Orthorhombic Al2S2Se from first principles

Al2S2Se was modelled from Ga2S2Se (Imm2; itself a constructed crystal) by replacing Ga by Al.

How was it computed?
The geometry is from r2SCAN (VASP, 450 eV cutoff) under symmetry constraints. Single-point runs followed with the hybrid HSE06 (VASP).

Computing times, on virtual CPUs of a shared Intel Xeon server
Method | k-points | One run
r2SCAN (VASP) | 7×7×7 | not given
r2SCAN+D3(BJ) (GPAW) | 7×7×7 | 4.2 min on 2 CPUs
mTASK (VASP) | 7×7×7 | not given
r2SCANh (VASP) | 4×4×4 | not given
HSE06 (VASP) | 4×4×4 | not given
One run is the wall time to compute the 5-atom cell from scratch, at fixed geometry with those k-points, plus any analysis of its bands, orbitals and charges, which differs between methods.

The formation energy's elemental references include the S8 molecule. A mobility here is the drift mobility that phonons alone allow, with no impurities, defects or alloy disorder; a Hall mobility can be 0.6 to 2 times that. It is from the Boltzmann equation at the r2SCAN geometry, with bands fitted to a separate HSE06 run and spin–orbit coupling added. The phonons and couplings are PBEsol's, as the program for them takes no meta-GGA. The phonons are adjusted to match the speeds of sound and zone-centre vibrations of r2SCAN (VASP), and PBEsol's permittivity is lowered by a rule tuned to measured ones. In tests with r2SCAN the mobility was 0.7 to 1.2 times the highest measured one for the purest crystals (Si, Ge, GaAs and InP). Across 33 crystals this ratio was typically 1.3, as it was with PBEsol, and between 0.8 and 5 in four cases out of five. A change of under about 10% can be numerical.

Where are the atoms?
The crystal is orthorhombic, Imm2 (No. 44), with a = 3.694 Å, b = 11.449 Å, c = 5.398 Å. Its sites are S 4d (0, 0.3261, 0.246); Al 4d (0, 0.1622, 0.998); Se 2a (0, 0, 0.251).

What does the calculation predict?
Band gap (eV): r2SCAN gives 1.65, HSE06 gives 2.17
Formation energy (eV/atom): r2SCAN gives −1.163
Volume per atom (Å³): r2SCAN gives 22.83
Electron mobility at 300 K (mean over directions), in cm²/(V s): r2SCAN gives 120

In r2SCAN the gap is direct; the valence edge is mainly Se p; the conduction edge is mainly Al p and S s. LDA in the program GPAW disagrees on the band gap, giving 0.95 eV. mTASK in the program VASP disagrees on the band gap, giving 2.85 eV.

What is known of its stability?
At 0 K, r2SCAN finds no imaginary vibration at the zone centre.